Relaxed structures from a DFT study of a free-standing (01-12) film of 6 cation layers cut from α (corundum, R-3c) Ga2O3; indexed on a 5.0 × 5.0 × 13.4 Å cell, bare

They can include metastable forms, forms that only their symmetry keeps from distorting, and reference structures, such as a clean host or a free molecule. Many lattices were held, and may come from another functional. Learned potentials proposed many of the starting structures, and made any amorphous part.

A film (12 Ga and 18 O atoms), relaxed in r2SCAN+rVV10:
30
Lattice="4.9907 0 0 0 5.3259 0 0 0 23.4" pbc="T T F"
O 4.242 0.595 6.989
O 3.233 3.258 6.989
Ga 4.823 2.372 7.403
Ga 2.652 5.035 7.404
O 1.52 1.186 7.97
O 0.963 3.849 7.97
Ga 0.029 0.018 8.782
Ga 2.455 2.681 8.783
O 4.208 1.935 9.219
O 3.266 4.598 9.22
O 0.762 0.171 10.575
O 1.719 2.834 10.574
Ga 4.981 2.068 10.952
Ga 2.491 4.731 10.952
O 3.477 0.876 11.7
O 3.996 3.539 11.7
Ga 2.491 2.347 12.448
Ga 4.981 5.009 12.448
O 0.763 1.58 12.826
O 1.719 4.243 12.826
O 3.266 2.48 14.181
O 4.209 5.143 14.181
Ga 0.03 1.735 14.618
Ga 2.455 4.398 14.617
O 1.521 0.566 15.43
O 0.964 3.229 15.431
Ga 2.652 2.042 15.997
Ga 4.824 4.705 15.997
O 4.242 1.157 16.411
O 3.234 3.82 16.411
